Relaxed structures: P42/nmc HgI2(001) on C2/m Al2O3(100)

4 cells of HgI2(001) on 5 of Al2O3(100), with [110] along [011]; the film is strained by +4.2% and +0.7% in the plane and −3.3% along its normal. The learned potential PET-MAD placed the film on the substrate, for up to three pairs of terminations. DFT then relaxed up to 6 Å on each side of the interface, with the rest of the substrate held and the rest of the film rigid, and the same atoms of each slab alone.

The interface (80 Al, 16 Hg, 32 I and 120 O atoms), relaxed in r2SCAN+rVV10:
248
Lattice="2.9028 5.6097 0 -11.6114 5.6097 0 0 0 60.48" pbc="T T F"
O -1.451 1.139 7.358
O -7.258 4.311 7.383
O -4.355 4.311 7.383
O -1.452 4.311 7.383
O 1.451 4.311 7.383
O -10.16 6.749 7.358
O -7.257 6.749 7.358
O -4.354 6.749 7.358
O -1.451 6.749 7.358
O -7.258 9.92 7.383
Al -8.708 5.534 7.617
Al -5.805 5.534 7.617
Al -2.902 5.534 7.617
Al 0 5.534 7.617
Al -8.708 11.144 7.617
Al -4.354 2.719 8.196
Al -1.451 2.719 8.196
Al -10.159 8.329 8.196
Al -7.256 8.329 8.196
Al -4.354 8.329 8.196
O -2.902 2.703 9.212
O 0.001 2.703 9.212
O -8.708 8.312 9.212
O -5.805 8.312 9.212
O -2.902 8.312 9.212
O -8.708 5.559 9.435
O -5.805 5.559 9.435
O -2.902 5.559 9.435
O 0.001 5.559 9.435
O -8.708 11.168 9.435
Al -10.159 5.522 10.402
Al -7.256 5.522 10.402
Al -4.354 5.522 10.402
Al -1.451 5.522 10.402
Al 1.452 5.522 10.402
Al -2.902 2.798 11.093
Al 0.001 2.798 11.093
Al -8.708 8.408 11.093
Al -5.805 8.408 11.093
Al -2.902 8.408 11.093
O -7.256 3.965 11.186
O -4.354 3.965 11.186
O -1.451 3.965 11.186
O 1.452 3.965 11.186
O -7.256 9.575 11.186
O -1.451 1.454 11.291
O -10.159 7.064 11.291
O -7.256 7.064 11.291
O -4.353 7.064 11.291
O -1.451 7.064 11.291
O -2.903 2.636 13.039
O 0 2.636 13.039
O -8.709 8.245 13.039
O -5.806 8.245 13.039
O -2.903 8.245 13.039
O 0 0.106 13.167
Al -1.451 1.284 13.209
O -8.709 5.715 13.167
O -5.806 5.715 13.167
O -2.903 5.715 13.167
O 0 5.715 13.167
Al -10.16 6.894 13.209
Al -7.257 6.894 13.209
Al -4.354 6.894 13.209
Al -1.451 6.894 13.209
Al -5.806 4.162 13.977
Al -2.903 4.162 13.977
Al 0 4.162 13.977
Al -8.709 9.772 13.977
Al -5.806 9.772 13.977
O -7.257 4.113 14.959
O -4.354 4.113 14.959
O -1.451 4.113 14.959
O 1.451 4.113 14.959
O -7.257 9.722 14.959
O -1.451 1.406 15.068
O -10.16 7.016 15.068
O -7.257 7.016 15.068
O -4.354 7.016 15.068
O -1.451 7.016 15.068
Al 0 1.357 16.05
Al -8.709 6.966 16.05
Al -5.806 6.966 16.05
Al -2.903 6.966 16.05
Al 0 6.966 16.05
Al -7.257 4.235 16.818
Al -4.354 4.235 16.818
Al -1.451 4.235 16.818
Al 1.451 4.235 16.818
Al -7.257 9.845 16.818
O -8.709 5.413 16.86
O -5.806 5.413 16.86
O -2.903 5.413 16.86
O 0 5.413 16.86
O -8.709 11.023 16.86
O -5.806 2.883 16.988
O -2.903 2.883 16.988
O 0 2.883 16.988
O -8.709 8.493 16.988
O -5.806 8.493 16.988
O -7.257 4.061 18.741
O -4.354 4.061 18.741
O -1.451 4.061 18.741
O 1.451 4.061 18.741
O -7.257 9.671 18.741
O -1.451 1.531 18.869
Al -2.903 2.709 18.911
Al 0 2.709 18.911
O -10.16 7.141 18.869
O -7.257 7.141 18.869
O -4.354 7.141 18.869
O -1.451 7.141 18.869
Al -8.709 8.319 18.911
Al -5.806 8.319 18.911
Al -2.903 8.319 18.911
Al -10.16 5.587 19.679
Al -7.257 5.587 19.679
Al -4.354 5.587 19.679
Al -1.451 5.587 19.679
Al 1.451 5.587 19.679
O -8.709 5.538 20.661
O -5.806 5.538 20.661
O -2.903 5.538 20.661
O 0 5.538 20.661
O -8.709 11.148 20.661
O -5.806 2.831 20.77
O -2.903 2.831 20.77
O 0 2.831 20.77
O -8.709 8.441 20.77
O -5.806 8.441 20.77
Al -4.354 2.782 21.751
Al -1.451 2.782 21.751
Al -10.16 8.391 21.751
Al -7.257 8.391 21.751
Al -4.354 8.392 21.751
Al 0 0.05 22.52
Al -8.709 5.66 22.52
Al -5.806 5.66 22.52
Al -2.903 5.66 22.52
Al 0 5.66 22.52
O -1.451 1.228 22.561
O -10.16 6.838 22.561
O -7.257 6.838 22.561
O -4.354 6.838 22.561
O -1.451 6.838 22.561
O -7.257 4.308 22.689
O -4.354 4.308 22.689
O -1.451 4.308 22.689
O 1.451 4.308 22.689
O -7.257 9.918 22.689
O -8.709 5.487 24.446
O -5.805 5.486 24.445
O -2.902 5.485 24.444
O 0.001 5.485 24.446
O -8.707 11.097 24.445
O -5.805 2.977 24.558
O -2.903 2.975 24.556
O 0.002 2.974 24.56
Al -7.256 4.145 24.636
Al -4.353 4.143 24.637
Al -1.451 4.141 24.634
Al 1.453 4.142 24.635
O -8.707 8.584 24.558
O -5.805 8.587 24.561
Al -7.257 9.753 24.635
Al -2.9 1.417 25.336
Al 0.005 1.417 25.342
Al -8.71 7.027 25.341
Al -5.806 7.027 25.336
Al -2.901 7.027 25.331
O -1.45 1.384 26.304
O -10.158 6.991 26.315
O -7.257 6.986 26.304
O -4.351 6.987 26.3
O -1.451 6.994 26.3
O -7.251 4.243 26.519
O -4.354 4.238 26.525
O -1.456 4.234 26.517
O 1.456 4.235 26.516
O -7.257 9.853 26.517
Al -8.707 4.226 27.523
Al -5.804 4.222 27.538
Al -2.902 4.219 27.537
Al 0.001 4.216 27.519
Al -8.707 9.832 27.532
Al -1.449 1.405 28.123
Al -10.158 7.017 28.141
Al -7.258 7.017 28.121
Al -4.35 7.016 28.115
Al -1.451 7.015 28.116
O -0.003 2.637 28.35
O 0 5.797 28.342
O -8.702 8.245 28.346
O -5.802 8.241 28.32
O -0.003 0.186 28.375
O -2.904 2.631 28.359
O -8.704 5.793 28.379
O -5.803 5.799 28.382
O -2.899 5.798 28.371
O -2.903 8.242 28.351
I -4.483 4.356 31.58
I -0.125 5.792 31.646
I -10.311 7.151 31.63
I -5.931 8.553 31.629
Hg -5.013 6.492 33.349
Hg -3.583 2.359 33.366
Hg 0.776 3.736 33.361
Hg -9.367 5.097 33.36
I -1.438 3.025 35.04
I -7.247 5.826 35.031
I -2.9 7.233 35.033
I -8.699 10.028 35.032
I -4.366 4.419 37.6
I -0.012 5.821 37.6
I -10.172 7.224 37.6
I -5.817 8.626 37.6
Hg -0.731 0.911 39.279
Hg -6.536 3.716 39.279
Hg -2.182 5.118 39.279
Hg -7.988 7.923 39.279
I -1.485 3.008 41.024
I -7.291 5.813 41.024
I -2.936 7.215 41.024
I -8.742 10.02 41.024
I -4.368 4.423 43.677
I -0.014 5.825 43.677
I -10.174 7.228 43.677
I -5.82 8.63 43.677
Hg -3.653 2.324 45.423
Hg 0.701 3.726 45.423
Hg -9.459 5.129 45.423
Hg -5.104 6.531 45.423
I -1.472 3.017 47.101
I -7.278 5.821 47.101
I -2.923 7.224 47.101
I -8.729 10.029 47.101
I -4.361 4.439 49.69
I -0.006 5.842 49.69
I -10.166 7.244 49.69
I -5.812 8.647 49.69
Hg -0.718 0.91 51.366
Hg -6.524 3.715 51.366
Hg -2.17 5.117 51.366
Hg -7.975 7.922 51.366
I -1.482 3.006 53.11
I -7.288 5.811 53.11
I -2.934 7.213 53.11
I -8.739 10.018 53.11

The strained slab of P42/nmc HgI2(001) alone (16 Hg and 32 I atoms), relaxed in r2SCAN+rVV10:
48
Lattice="2.9028 5.6097 0 -11.6114 5.6097 0 0 0 34.56" pbc="T T F"
I -4.429 4.39 6.519
I -0.071 5.786 6.515
I -10.231 7.198 6.518
I -5.88 8.594 6.514
Hg -3.6 2.313 8.257
Hg 0.753 3.716 8.266
Hg -9.409 5.118 8.258
Hg -5.053 6.527 8.268
I -1.458 3.028 9.944
I -7.264 5.83 9.94
I -2.904 7.232 9.941
I -8.712 10.036 9.942
I -4.366 4.423 12.535
I -0.012 5.825 12.535
I -10.172 7.227 12.535
I -5.818 8.63 12.535
Hg -0.731 0.915 14.214
Hg -6.537 3.72 14.214
Hg -2.182 5.122 14.214
Hg -7.988 7.927 14.214
I -1.485 3.012 15.96
I -7.291 5.816 15.96
I -2.937 7.219 15.96
I -8.742 10.024 15.96
I -4.369 4.427 18.613
I -0.014 5.829 18.613
I -10.174 7.231 18.613
I -5.82 8.634 18.613
Hg -3.653 2.328 20.359
Hg 0.701 3.73 20.359
Hg -9.459 5.133 20.359
Hg -5.105 6.535 20.359
I -1.472 3.02 22.037
I -7.278 5.825 22.037
I -2.924 7.228 22.037
I -8.729 10.032 22.037
I -4.361 4.443 24.625
I -0.007 5.846 24.625
I -10.167 7.248 24.625
I -5.812 8.65 24.625
Hg -0.718 0.913 26.301
Hg -6.524 3.718 26.301
Hg -2.17 5.121 26.301
Hg -7.976 7.926 26.301
I -1.482 3.01 28.046
I -7.288 5.815 28.046
I -2.934 7.217 28.046
I -8.74 10.022 28.046
